Relaxed point defects in HgMo7N28Si14 (P-6)

Each is one defect in a periodic cell, named by the atoms that it adds and removes. Nearby atoms may have rearranged, and its site needn't be the most stable one. Unless it was free, the lattice is the bulk crystal's, which may come from another functional.

Hg in place of one Mo atom (Hg4Mo20N84Si42, charge -1, atomic moments summing to 0.9 μB), loosely relaxed in r2SCAN+rVV10:
150
Lattice="0 0 13.04 11.4683 6.6212 0 0 13.2425 0" pbc="T T T"
Mo 2.21 1.948 0.001
Mo 4.368 3.792 0
Mo 1.651 4.756 0
Mo 6.527 5.668 0
Mo 3.824 6.622 0
Hg 11.458 6.623 0.002
Mo 1.102 7.565 0.001
Mo 8.679 7.551 0.001
Mo 6.003 8.508 0
Mo 3.301 9.438 0
Mo 10.955 9.529 0
Mo 0.598 10.36 0.001
Mo 8.203 10.402 0.001
Mo 5.478 11.339 0
Mo 2.775 12.255 0.001
Mo 10.38 12.316 0.001
Mo 7.649 13.241 0.001
Mo 4.916 14.183 0.001
Mo 9.83 15.144 0.001
Mo 7.086 16.071 0
Mo 9.212 17.962 0.001
N 9.295 9.136 1.235
N 6.567 10.083 1.248
N 8.742 11.983 1.246
N 6.013 12.923 1.246
N 3.279 13.871 1.236
N 10.923 13.887 1.247
N 8.191 14.818 1.246
N 5.454 15.76 1.247
N 10.376 16.723 1.234
N 0.608 1.789 1.295
N 2.749 3.501 1.259
N 7.602 4.396 1.259
N 0.011 4.464 1.259
N 4.906 5.36 1.254
N 2.192 6.315 1.255
N 9.597 6.261 1.31
N 7.062 7.248 1.256
N 4.377 8.191 1.255
N 1.664 9.112 1.258
N 3.86 11.011 1.258
N 1.226 11.812 1.294
Si 0.554 1.606 2.985
Si 2.725 3.475 2.997
Si 0.009 4.425 2.999
Si 7.632 4.415 3
Si 4.91 5.358 2.989
Si 2.186 6.311 2.99
Si 9.795 6.298 2.993
Si 7.097 7.241 2.998
Si 4.373 8.195 2.989
Si 1.649 9.145 2.996
Si 9.292 9.138 2.965
Si 6.563 10.082 2.98
Si 3.829 11.024 2.997
Si 1.111 11.958 2.984
Si 8.743 11.98 2.978
Si 6.007 12.923 2.977
Si 3.272 13.869 2.965
Si 10.925 13.884 2.98
Si 8.191 14.821 2.977
Si 5.451 15.761 2.979
Si 10.376 16.719 2.965
N 3.815 2.202 3.479
N 1.099 3.182 3.546
N 5.992 4.09 3.49
N 3.276 5.051 3.489
N 0.548 6.008 3.491
N 5.456 6.932 3.487
N 2.737 7.881 3.489
N 10.379 7.877 3.463
N 0.001 8.839 3.476
N 7.655 8.822 3.477
N 4.93 9.766 3.491
N 2.207 10.7 3.543
N 9.833 10.718 3.476
N 7.103 11.663 3.474
N 4.369 12.611 3.478
N 1.633 13.557 3.454
N 9.286 13.56 3.472
N 6.551 14.502 3.472
N 8.738 16.396 3.477
N 10.922 18.292 3.463
N 8.158 5.98 3.556
Hg 3.825 6.624 6.521
Hg 0.003 13.243 6.521
Hg 7.647 13.243 6.521
N 1.099 3.183 9.495
N 0.548 6.009 9.549
N 8.158 5.981 9.485
N 4.93 9.767 9.55
N 2.207 10.702 9.498
N 3.815 2.203 9.562
N 5.992 4.091 9.551
N 3.276 5.052 9.552
N 5.456 6.933 9.554
N 2.737 7.882 9.551
N 10.379 7.877 9.577
N 0.001 8.84 9.564
N 7.655 8.823 9.564
N 9.833 10.719 9.565
N 7.103 11.663 9.568
N 4.369 12.611 9.563
N 1.633 13.557 9.587
N 9.286 13.561 9.568
N 6.551 14.503 9.568
N 8.738 16.397 9.565
N 10.923 18.293 9.578
Si 2.726 3.476 10.043
Si 0.009 4.426 10.042
Si 7.632 4.416 10.041
Si 9.795 6.299 10.047
Si 7.097 7.242 10.043
Si 1.649 9.146 10.045
Si 3.83 11.025 10.044
Si 0.554 1.607 10.056
Si 4.911 5.359 10.052
Si 2.186 6.312 10.051
Si 4.373 8.196 10.052
Si 9.292 9.139 10.075
Si 6.562 10.083 10.06
Si 1.111 11.959 10.057
Si 8.743 11.981 10.063
Si 6.007 12.924 10.063
Si 3.272 13.87 10.075
Si 10.926 13.885 10.061
Si 8.191 14.822 10.064
Si 5.451 15.762 10.061
Si 10.376 16.72 10.076
N 0.608 1.789 11.745
N 9.597 6.261 11.731
N 1.226 11.813 11.747
N 2.749 3.501 11.781
N 7.602 4.396 11.782
N 0.011 4.464 11.781
N 4.906 5.36 11.786
N 2.191 6.315 11.786
N 7.062 7.248 11.785
N 4.377 8.191 11.786
N 1.664 9.112 11.783
N 9.294 9.136 11.806
N 6.567 10.084 11.793
N 3.86 11.011 11.782
N 8.742 11.984 11.795
N 6.013 12.923 11.794
N 3.279 13.871 11.804
N 10.923 13.887 11.793
N 8.191 14.818 11.795
N 5.454 15.76 11.793
N 10.375 16.724 11.807

Hg in place of one Si atom (Hg4Mo21N84Si41, charge -2), loosely relaxed in r2SCAN+rVV10:
150
Lattice="0 0 13.04 11.4683 6.6212 0 0 13.2425 0" pbc="T T T"
Mo 2.189 1.87 0.016
Mo 4.357 3.779 0.003
Mo 11.457 6.62 0.009
Mo 5.445 11.351 0.002
Mo 2.728 12.319 0.016
Mo 4.878 14.181 0.009
N 7.644 4.414 1.23
N 4.904 5.361 1.236
N 2.165 6.312 1.224
N 9.815 6.304 1.242
N 7.088 7.25 1.237
N 4.354 8.186 1.23
N 1.621 9.144 1.231
N 9.264 9.15 1.231
N 6.542 10.085 1.236
N 11.457 11.035 1.233
N 8.737 11.981 1.221
N 5.993 12.921 1.247
N 3.266 13.872 1.184
N 10.911 13.871 1.223
N 8.181 14.814 1.228
N 10.358 16.698 1.225
N 0.531 1.574 1.255
N 2.724 3.464 1.257
N 3.814 11.036 1.258
N 1.077 11.981 1.254
N 5.445 15.765 1.252
Si 0.545 1.544 3.009
Si 2.744 3.449 3.01
Si 0.004 4.398 2.972
Si 7.643 4.42 2.968
Si 4.902 5.346 2.98
Si 2.168 6.317 2.959
Si 9.829 6.309 2.988
Si 7.088 7.249 2.976
Si 4.357 8.186 2.966
Si 9.26 9.146 2.97
Si 1.627 9.163 2.97
Si 6.53 10.092 2.981
Si 3.824 11.057 3.011
Si 1.076 12.014 3.007
Si 8.741 11.973 2.956
Si 5.973 12.908 2.996
Si 10.911 13.871 2.959
Si 8.164 14.81 2.965
Si 5.424 15.768 3.004
Si 10.352 16.7 2.963
N 7.134 11.65 3.447
N 1.081 3.152 3.478
N 6.031 4.123 3.46
N 3.253 5.087 3.451
N 0.531 5.991 3.457
N 8.183 5.994 3.471
N 5.451 6.928 3.463
N 2.71 7.891 3.453
N 10.321 7.9 3.465
N 7.624 8.827 3.47
N 4.905 9.729 3.463
N 2.166 10.718 3.477
N 9.829 10.719 3.46
N 9.276 13.556 3.451
N 6.545 14.498 3.463
N 11.454 15.442 3.456
N 8.719 16.381 3.459
N 10.874 18.25 3.461
N 3.891 2.421 3.632
N 4.512 12.438 3.627
N 1.405 13.514 3.614
Hg 3.326 13.881 4.788
Hg 3.8 6.596 6.472
Hg 7.117 13.124 6.454
Hg 2.311 13.675 7.178
N 3.808 2.203 9.546
N 1.082 3.146 9.547
N 5.994 4.097 9.545
N 0.535 5.988 9.536
N 8.181 5.99 9.545
N 2.717 7.881 9.548
N 10.366 7.882 9.546
N 7.63 8.826 9.544
N 4.899 9.774 9.546
N 2.171 10.724 9.547
N 9.818 10.718 9.538
N 4.353 12.61 9.545
N 9.27 13.556 9.539
N 11.456 15.449 9.536
N 8.724 16.394 9.539
N 10.912 18.288 9.544
N 3.263 5.037 9.554
N 5.449 6.934 9.552
N 7.084 11.662 9.553
N 1.626 13.556 9.558
N 6.536 14.503 9.555
Si 2.172 6.303 10.05
Si 11.455 11.035 10.049
Si 8.724 11.98 10.047
Si 10.91 13.871 10.041
Si 8.177 14.817 10.049
Si 10.361 16.707 10.047
Si 0.519 1.59 10.087
Si 2.719 3.467 10.074
Si 7.632 4.413 10.051
Si 4.903 5.356 10.057
Si 9.817 6.305 10.058
Si 7.087 7.25 10.054
Si 4.356 8.196 10.054
Si 1.625 9.141 10.052
Si 9.267 9.144 10.051
Si 6.537 10.087 10.056
Si 3.811 11.032 10.071
Si 1.072 11.961 10.087
Si 5.997 12.925 10.065
Si 3.288 13.876 10.091
Si 5.451 15.766 10.067
N 0.542 1.567 11.796
N 2.721 3.457 11.793
N 7.633 4.412 11.777
N 4.904 5.355 11.782
N 2.172 6.301 11.775
N 9.822 6.308 11.782
N 7.089 7.25 11.781
N 4.356 8.198 11.779
N 1.626 9.149 11.777
N 9.272 9.141 11.777
N 6.536 10.087 11.781
N 3.809 11.04 11.791
N 11.46 11.029 11.774
N 1.085 11.992 11.796
N 8.726 11.979 11.773
N 5.985 12.924 11.787
N 3.26 13.871 11.782
N 10.911 13.872 11.768
N 8.175 14.818 11.775
N 5.44 15.763 11.788
N 10.364 16.711 11.773
Mo 1.627 4.724 13.032
Mo 6.543 5.671 13.03
Mo 3.809 6.617 13.025
Mo 1.081 7.567 13.019
Mo 8.727 7.566 13.031
Mo 5.993 8.511 13.03
Mo 3.263 9.459 13.034
Mo 10.912 9.457 13.034
Mo 0.533 10.407 13.032
Mo 8.177 10.405 13.024
Mo 10.368 12.293 13.018
Mo 7.63 13.241 13.027
Mo 9.815 15.13 13.018
Mo 7.084 16.076 13.031
Mo 9.275 17.972 13.026

Hg in place of one Si atom (Hg4Mo21N84Si41, charge -4), loosely relaxed in r2SCAN+rVV10:
150
Lattice="0 0 13.04 11.4683 6.6212 0 0 13.2425 0" pbc="T T T"
Mo 2.178 1.896 0
Mo 1.092 7.556 0
Mo 8.2 10.409 0
N 0.544 1.584 1.246
N 2.72 3.467 1.25
N 0 4.413 1.153
N 7.646 4.414 1.224
N 4.918 5.357 1.229
N 2.179 6.3 1.248
N 9.827 6.305 1.23
N 7.098 7.244 1.227
N 4.38 8.198 1.232
N 1.637 9.142 1.238
N 6.555 10.09 1.239
N 3.823 11.034 1.24
N 1.089 11.972 1.232
N 8.747 11.978 1.247
N 6.001 12.936 1.232
N 3.275 13.875 1.24
N 8.192 14.821 1.23
N 5.47 15.767 1.226
N 10.37 16.715 1.227
N 9.286 9.152 1.25
N 10.928 13.866 1.25
Si 0.564 1.642 3.018
Si 2.658 3.453 3.023
Si 7.645 4.413 2.959
Si 4.888 5.352 2.968
Si 2.118 6.288 3.019
Si 9.837 6.332 2.969
Si 7.095 7.248 2.964
Si 4.376 8.2 2.971
Si 1.633 9.119 2.987
Si 9.307 9.212 3.024
Si 6.577 10.096 2.987
Si 3.823 11.035 2.981
Si 8.786 11.932 3.019
Si 1.092 11.973 2.971
Si 6.001 12.93 2.971
Si 10.971 13.818 3.023
Si 3.258 13.889 2.988
Si 8.211 14.798 2.969
Si 5.465 15.761 2.964
Si 10.376 16.715 2.964
N 6.012 4.101 3.454
N 3.28 5.039 3.46
N 8.192 5.984 3.454
N 5.46 6.924 3.456
N 2.767 7.901 3.452
N 10.37 7.881 3.461
N 7.618 8.795 3.461
N 4.923 9.779 3.468
N 2.185 10.709 3.467
N 7.064 11.687 3.452
N 4.359 12.616 3.468
N 1.636 13.516 3.452
N 9.286 13.562 3.46
N 6.564 14.507 3.456
N 3.864 15.442 3.461
N 11.454 15.489 3.46
N 8.732 16.397 3.454
N 10.912 18.293 3.456
N 1.207 3.014 3.636
N 0.608 6.16 3.638
N 9.652 10.689 3.638
Hg 11.459 11.033 5.726
Hg 0.404 1.429 6.47
Hg 2.395 6.231 6.47
Hg 8.692 12.237 6.471
N 1.098 3.147 9.538
N 6.007 4.098 9.54
N 0.548 5.998 9.538
N 8.191 5.991 9.539
N 5.461 6.936 9.545
N 0.002 8.83 9.545
N 7.643 8.83 9.545
N 4.915 9.774 9.546
N 2.185 10.719 9.547
N 9.822 10.718 9.537
N 4.368 12.611 9.546
N 6.553 14.504 9.545
N 3.823 15.447 9.545
N 8.738 16.395 9.539
N 10.922 18.287 9.545
N 3.278 5.039 9.56
N 2.732 7.887 9.559
N 10.371 7.884 9.559
N 7.095 11.665 9.558
N 1.641 13.554 9.559
N 9.288 13.561 9.56
Si 0 4.414 10.019
Si 7.646 4.414 10.048
Si 0.546 1.579 10.057
Si 2.727 3.465 10.064
Si 4.912 5.359 10.055
Si 2.182 6.305 10.056
Si 9.831 6.309 10.054
Si 7.099 7.254 10.052
Si 4.368 8.197 10.056
Si 1.639 9.142 10.061
Si 9.283 9.149 10.063
Si 6.554 10.09 10.06
Si 3.823 11.035 10.057
Si 1.093 11.982 10.057
Si 8.74 11.98 10.057
Si 6.008 12.926 10.056
Si 3.276 13.873 10.06
Si 10.927 13.871 10.063
Si 8.194 14.816 10.054
Si 5.459 15.763 10.053
Si 10.378 16.709 10.053
N 0 4.413 11.738
N 0.547 1.579 11.782
N 2.725 3.464 11.784
N 7.646 4.414 11.77
N 4.915 5.359 11.778
N 2.182 6.305 11.781
N 9.83 6.307 11.777
N 7.102 7.255 11.775
N 4.371 8.198 11.78
N 1.638 9.142 11.784
N 9.282 9.149 11.783
N 6.554 10.091 11.784
N 3.822 11.035 11.781
N 1.093 11.98 11.78
N 8.742 11.979 11.781
N 6.006 12.928 11.781
N 3.275 13.873 11.783
N 10.929 13.872 11.784
N 8.192 14.817 11.777
N 5.459 15.765 11.776
N 10.377 16.707 11.775
Mo -0.001 0.004 13.032
Mo 4.36 3.783 13.031
Mo 1.608 4.725 13.032
Mo 6.553 5.676 13.021
Mo 3.818 6.617 13.033
Mo 8.743 7.573 13.031
Mo 6.01 8.515 13.028
Mo 3.278 9.455 13.033
Mo 10.929 9.487 13.032
Mo 0.545 10.403 13.029
Mo 5.462 11.352 13.033
Mo 2.731 12.297 13.033
Mo 10.399 12.275 13.032
Mo 7.652 13.238 13.033
Mo 4.91 14.189 13.029
Mo 9.83 15.126 13.032
Mo 7.102 16.078 13.021
Mo 9.286 17.972 13.021

Hg in place of one Si atom (Hg4Mo21N84Si41, charge -1, atomic moments summing to 0.8 μB), loosely relaxed in r2SCAN+rVV10:
150
Lattice="0 0 13.04 11.4683 6.6212 0 0 13.2425 0" pbc="T T T"
Mo 2.182 1.879 0.02
Mo 4.358 3.786 0.002
Mo 11.451 6.618 0.007
Mo 5.452 11.344 0
Mo 2.724 12.307 0.018
Mo 4.892 14.184 0.013
N 3.267 13.872 1.144
N 0.524 1.573 1.249
N 7.643 4.415 1.228
N 4.905 5.363 1.234
N 2.166 6.314 1.222
N 9.813 6.303 1.24
N 7.089 7.25 1.235
N 4.355 8.186 1.227
N 1.622 9.146 1.23
N 9.264 9.149 1.228
N 6.544 10.083 1.235
N 11.46 11.034 1.231
N 1.069 11.978 1.247
N 8.739 11.979 1.22
N 5.999 12.915 1.241
N 10.911 13.871 1.224
N 8.18 14.814 1.227
N 5.449 15.773 1.246
N 10.358 16.697 1.224
N 2.727 3.472 1.251
N 3.819 11.031 1.251
Si 0.547 1.545 3.011
Si 2.743 3.448 3.013
Si 0.003 4.399 2.974
Si 7.644 4.419 2.97
Si 4.903 5.348 2.981
Si 2.168 6.315 2.961
Si 9.829 6.308 2.988
Si 7.089 7.25 2.977
Si 4.357 8.186 2.967
Si 9.261 9.146 2.971
Si 1.627 9.161 2.972
Si 6.532 10.091 2.982
Si 3.824 11.057 3.013
Si 1.078 12.014 3.009
Si 8.741 11.975 2.958
Si 5.974 12.91 2.999
Si 10.912 13.871 2.963
Si 8.167 14.811 2.967
Si 5.426 15.768 3.006
Si 10.354 16.7 2.965
N 3.253 5.083 3.447
N 2.711 7.889 3.449
N 7.131 11.652 3.442
N 1.081 3.151 3.473
N 6.029 4.12 3.456
N 0.531 5.991 3.455
N 8.184 5.993 3.467
N 5.451 6.929 3.459
N 10.326 7.899 3.46
N 7.626 8.828 3.466
N 4.904 9.733 3.458
N 2.168 10.719 3.472
N 9.829 10.719 3.456
N 9.276 13.556 3.451
N 6.545 14.499 3.457
N 11.455 15.443 3.455
N 8.72 16.382 3.456
N 10.879 18.252 3.457
N 3.885 2.399 3.608
N 4.498 12.456 3.603
N 1.43 13.518 3.588
Hg 3.331 13.881 4.823
Hg 3.8 6.593 6.476
Hg 7.028 13.131 6.461
Hg 2.3 13.679 7.196
N 5.994 4.097 9.549
N 0.535 5.987 9.54
N 8.181 5.989 9.548
N 7.632 8.826 9.547
N 9.819 10.718 9.544
N 9.27 13.557 9.543
N 11.457 15.449 9.54
N 8.724 16.393 9.543
N 10.913 18.287 9.549
N 3.809 2.203 9.553
N 1.083 3.145 9.552
N 3.263 5.037 9.559
N 5.449 6.935 9.555
N 2.717 7.882 9.553
N 10.367 7.881 9.55
N 4.899 9.774 9.551
N 2.172 10.725 9.551
N 7.085 11.662 9.558
N 4.353 12.611 9.552
N 1.628 13.556 9.563
N 6.536 14.503 9.561
Si 7.633 4.412 10.049
Si 2.171 6.303 10.049
Si 11.456 11.035 10.049
Si 8.726 11.98 10.046
Si 10.91 13.871 10.04
Si 8.178 14.817 10.049
Si 10.361 16.706 10.046
Si 0.519 1.59 10.085
Si 2.719 3.467 10.071
Si 4.903 5.358 10.055
Si 9.816 6.304 10.056
Si 7.088 7.25 10.052
Si 4.356 8.196 10.052
Si 1.625 9.14 10.051
Si 9.268 9.144 10.05
Si 6.539 10.086 10.054
Si 3.812 11.031 10.069
Si 1.071 11.96 10.085
Si 5.999 12.925 10.062
Si 3.289 13.876 10.094
Si 5.452 15.767 10.064
N 0.539 1.566 11.8
N 2.723 3.461 11.797
N 7.633 4.413 11.779
N 4.905 5.357 11.783
N 2.171 6.303 11.778
N 9.82 6.306 11.783
N 7.089 7.251 11.781
N 4.357 8.198 11.782
N 9.273 9.14 11.78
N 1.628 9.152 11.78
N 6.539 10.085 11.783
N 3.812 11.038 11.795
N 11.463 11.027 11.778
N 1.081 11.99 11.799
N 8.728 11.979 11.775
N 5.989 12.921 11.791
N 3.261 13.87 11.788
N 10.912 13.872 11.769
N 8.174 14.816 11.778
N 5.443 15.767 11.793
N 10.363 16.709 11.775
Mo 1.632 4.727 13.033
Mo 6.544 5.674 13.029
Mo 3.809 6.618 13.025
Mo 1.08 7.57 13.021
Mo 8.727 7.565 13.031
Mo 5.994 8.51 13.03
Mo 3.269 9.459 13.035
Mo 10.909 9.453 13.035
Mo 0.529 10.407 13.033
Mo 8.179 10.405 13.024
Mo 10.371 12.293 13.019
Mo 7.633 13.234 13.028
Mo 9.815 15.128 13.019
Mo 7.085 16.08 13.032
Mo 9.274 17.969 13.026

Hg in place of one Si atom (Hg4Mo21N84Si41, charge -3, atomic moments summing to 0.5 μB), loosely relaxed in r2SCAN+rVV10:
150
Lattice="0 0 13.04 11.4683 6.6212 0 0 13.2425 0" pbc="T T T"
Mo 2.178 1.896 0.003
Mo 1.092 7.562 0.003
Mo 8.197 10.408 0.003
N 0.546 1.582 1.25
N -0.001 4.415 1.162
N 7.646 4.414 1.229
N 4.917 5.359 1.235
N 2.177 6.302 1.25
N 9.828 6.305 1.235
N 7.098 7.244 1.23
N 4.378 8.198 1.236
N 1.638 9.145 1.242
N 6.554 10.088 1.242
N 3.823 11.035 1.241
N 1.09 11.973 1.235
N 6.002 12.933 1.235
N 3.277 13.873 1.241
N 8.192 14.821 1.235
N 5.469 15.767 1.23
N 10.37 16.716 1.231
N 2.725 3.466 1.251
N 9.286 9.15 1.25
N 8.743 11.978 1.25
N 10.927 13.868 1.251
Si 0.562 1.624 3.007
Si 2.682 3.454 3.01
Si 7.645 4.413 2.964
Si 4.893 5.353 2.973
Si 2.134 6.295 3.008
Si 9.835 6.327 2.973
Si 7.093 7.247 2.967
Si 4.374 8.201 2.973
Si 1.635 9.127 2.988
Si 9.297 9.192 3.01
Si 6.569 10.094 2.988
Si 3.823 11.035 2.98
Si 8.771 11.943 3.008
Si 1.093 11.974 2.973
Si 6.001 12.929 2.973
Si 10.958 13.837 3.01
Si 3.264 13.884 2.987
Si 8.207 14.803 2.973
Si 5.468 15.761 2.967
Si 10.375 16.718 2.967
N 6.011 4.1 3.46
N 3.278 5.041 3.468
N 8.191 5.985 3.46
N 5.458 6.926 3.463
N 2.762 7.899 3.461
N 10.372 7.882 3.469
N 7.619 8.797 3.462
N 4.92 9.778 3.472
N 2.186 10.712 3.472
N 7.068 11.683 3.461
N 4.362 12.614 3.472
N 1.638 13.521 3.461
N 9.285 13.56 3.468
N 6.563 14.505 3.463
N 3.862 15.441 3.462
N 11.456 15.487 3.462
N 8.733 16.397 3.461
N 10.915 18.294 3.463
N 1.212 3.014 3.619
N 0.605 6.164 3.62
N 9.65 10.685 3.619
Hg -0.001 4.413 5.135
Hg 2.116 5.961 6.55
Hg 9.076 12.112 6.547
Hg 0.294 1.809 6.55
N 3.822 2.205 9.548
N 1.097 3.15 9.544
N 6.007 4.099 9.544
N 0.545 5.996 9.544
N 8.192 5.991 9.544
N 5.461 6.936 9.547
N 0.002 8.828 9.548
N 7.645 8.83 9.548
N 4.915 9.774 9.549
N 2.185 10.72 9.549
N 9.826 10.717 9.543
N 4.369 12.611 9.549
N 6.553 14.503 9.547
N 8.738 16.395 9.543
N 10.922 18.287 9.546
N 3.278 5.041 9.563
N 2.731 7.884 9.555
N 10.372 7.883 9.563
N 7.098 11.665 9.554
N 1.64 13.556 9.555
N 9.287 13.561 9.563
Si 0 4.414 10.037
Si 0.547 1.578 10.063
Si 2.729 3.466 10.068
Si 7.646 4.414 10.05
Si 4.914 5.36 10.058
Si 2.183 6.305 10.064
Si 9.83 6.307 10.057
Si 7.1 7.254 10.054
Si 4.368 8.197 10.057
Si 1.639 9.143 10.06
Si 9.283 9.146 10.068
Si 6.554 10.09 10.06
Si 3.823 11.035 10.058
Si 1.092 11.982 10.057
Si 8.739 11.98 10.063
Si 6.008 12.926 10.057
Si 3.276 13.873 10.06
Si 10.925 13.873 10.068
Si 8.192 14.818 10.057
Si 5.459 15.764 10.054
Si 10.378 16.71 10.053
N 0.548 1.579 11.787
N 2.727 3.464 11.788
N 0 4.415 11.751
N 7.646 4.414 11.775
N 4.915 5.361 11.781
N 2.18 6.305 11.787
N 9.83 6.306 11.781
N 7.102 7.254 11.778
N 4.369 8.197 11.782
N 1.639 9.143 11.785
N 9.283 9.149 11.789
N 6.555 10.09 11.785
N 3.823 11.035 11.784
N 1.093 11.981 11.782
N 8.74 11.978 11.786
N 6.007 12.927 11.782
N 3.276 13.874 11.786
N 10.928 13.871 11.789
N 8.192 14.818 11.781
N 5.459 15.766 11.778
N 10.377 16.708 11.778
Mo 4.364 3.787 13.034
Mo 1.61 4.72 13.038
Mo 6.553 5.675 13.025
Mo 3.818 6.617 13.036
Mo 11.466 6.624 13.036
Mo 8.743 7.57 13.034
Mo 6.008 8.512 13.031
Mo 3.277 9.456 13.035
Mo 10.933 9.487 13.038
Mo 0.544 10.404 13.031
Mo 5.464 11.35 13.035
Mo 2.729 12.297 13.035
Mo 10.395 12.275 13.038
Mo 7.65 13.241 13.035
Mo 4.916 14.19 13.031
Mo 9.83 15.127 13.035
Mo 7.1 16.078 13.025
Mo 9.286 17.972 13.026

Hg in place of one N atom (Hg4Mo21N83Si42, charge +1), loosely relaxed in r2SCAN+rVV10:
150
Lattice="0 0 13.04 11.4683 6.6212 0 0 13.2425 0" pbc="T T T"
N 0.551 1.578 1.22
N 2.749 3.451 1.209
N 0.004 4.414 1.231
N 7.643 4.415 1.231
N 4.914 5.361 1.219
N 2.185 6.304 1.233
N 9.829 6.309 1.232
N 7.1 7.255 1.228
N 4.369 8.201 1.231
N 1.638 9.149 1.238
N 9.285 9.147 1.227
N 6.553 10.092 1.227
N 3.823 11.041 1.233
N 1.096 11.989 1.235
N 8.738 11.984 1.23
N 6.005 12.933 1.221
N 3.287 13.908 1.22
N 10.923 13.875 1.237
N 8.187 14.823 1.234
N 5.433 15.766 1.212
N 10.375 16.713 1.237
Si 2.729 3.479 2.911
Si 3.269 13.854 2.925
Si 5.468 15.776 2.916
Si 0.542 1.577 2.951
Si 0.004 4.42 2.966
Si 4.917 5.37 2.95
Si 2.178 6.308 2.967
Si 9.829 6.306 2.967
Si 7.101 7.255 2.963
Si 4.368 8.202 2.966
Si 1.637 9.142 2.974
Si 9.283 9.147 2.962
Si 6.554 10.09 2.962
Si 3.819 11.032 2.967
Si 1.092 11.975 2.969
Si 8.741 11.983 2.966
Si 6.011 12.926 2.951
Si 10.919 13.877 2.974
Si 8.191 14.826 2.968
Si 10.377 16.712 2.975
Si 7.65 17.657 2.966
N 1.115 3.144 3.455
N 5.991 4.094 3.457
N 3.284 5.029 3.455
N 0.546 5.991 3.47
N 8.189 5.99 3.463
N 5.461 6.938 3.455
N 2.732 7.878 3.467
N 10.379 7.885 3.454
N -0.001 8.83 3.471
N 7.646 8.831 3.46
N 4.915 9.78 3.464
N 2.186 10.722 3.47
N 9.837 10.72 3.462
N 7.099 11.669 3.453
N 4.37 12.63 3.457
N 1.649 13.571 3.458
N 9.276 13.561 3.467
N 6.529 14.512 3.455
N 8.735 16.398 3.47
N 10.925 18.292 3.468
Hg 3.81 15.264 6.05
Hg 0.739 1.538 6.524
Hg 4.725 5.014 6.526
Hg 6.026 13.056 6.523
N 3.823 2.21 9.532
N 1.091 3.157 9.543
N 6.009 4.103 9.545
N 3.274 5.05 9.546
N 0.545 5.994 9.546
N 8.191 5.993 9.544
N 5.461 6.943 9.544
N 2.73 7.887 9.546
N 10.373 7.884 9.546
N 0 8.832 9.549
N 7.646 8.832 9.543
N 4.915 9.779 9.544
N 2.184 10.722 9.545
N 9.83 10.723 9.544
N 7.102 11.667 9.548
N 4.369 12.614 9.543
N 1.638 13.558 9.547
N 9.285 13.561 9.547
N 6.555 14.508 9.545
N 8.739 16.398 9.546
N 10.922 18.289 9.546
Si 0.542 1.579 10.033
Si 2.728 3.473 10.03
Si 7.648 4.418 10.038
Si 4.916 5.368 10.032
Si 2.182 6.312 10.038
Si 9.829 6.307 10.037
Si 7.101 7.256 10.036
Si 4.368 8.203 10.037
Si 1.638 9.147 10.04
Si 9.282 9.147 10.037
Si 6.554 10.091 10.037
Si 3.822 11.037 10.037
Si 11.466 11.04 10.036
Si 1.091 11.981 10.039
Si 8.74 11.984 10.038
Si 6.01 12.928 10.033
Si 3.276 13.874 10.033
Si 10.923 13.877 10.041
Si 8.195 14.822 10.038
Si 5.463 15.769 10.031
Si 10.377 16.713 10.041
N 0.543 1.576 11.77
N 2.728 3.474 11.764
N 0 4.419 11.776
N 7.649 4.415 11.776
N 4.917 5.369 11.77
N 2.181 6.31 11.776
N 9.829 6.307 11.775
N 7.101 7.256 11.774
N 4.367 8.203 11.776
N 1.636 9.149 11.781
N 9.284 9.147 11.775
N 6.553 10.092 11.775
N 3.821 11.038 11.776
N 1.094 11.983 11.778
N 8.74 11.985 11.777
N 6.01 12.929 11.771
N 3.276 13.873 11.768
N 10.924 13.877 11.781
N 8.194 14.823 11.776
N 5.465 15.769 11.766
N 10.377 16.711 11.781
Mo 2.182 1.897 13.003
Mo 4.37 3.791 13
Mo 1.636 4.735 13.02
Mo 6.556 5.679 13.019
Mo 3.819 6.627 13.02
Mo 11.465 6.618 13.021
Mo 1.095 7.573 13.029
Mo 8.739 7.569 13.021
Mo 6.006 8.516 13.021
Mo 3.274 9.46 13.025
Mo 10.924 9.461 13.019
Mo 0.544 10.411 13.029
Mo 8.192 10.408 13.021
Mo 5.46 11.353 13.019
Mo 2.732 12.295 13.023
Mo 10.376 12.3 13.026
Mo 7.647 13.247 13.021
Mo 4.917 14.19 13.005
Mo 9.83 15.135 13.029
Mo 7.104 16.082 13.02
Mo 9.288 17.976 13.026
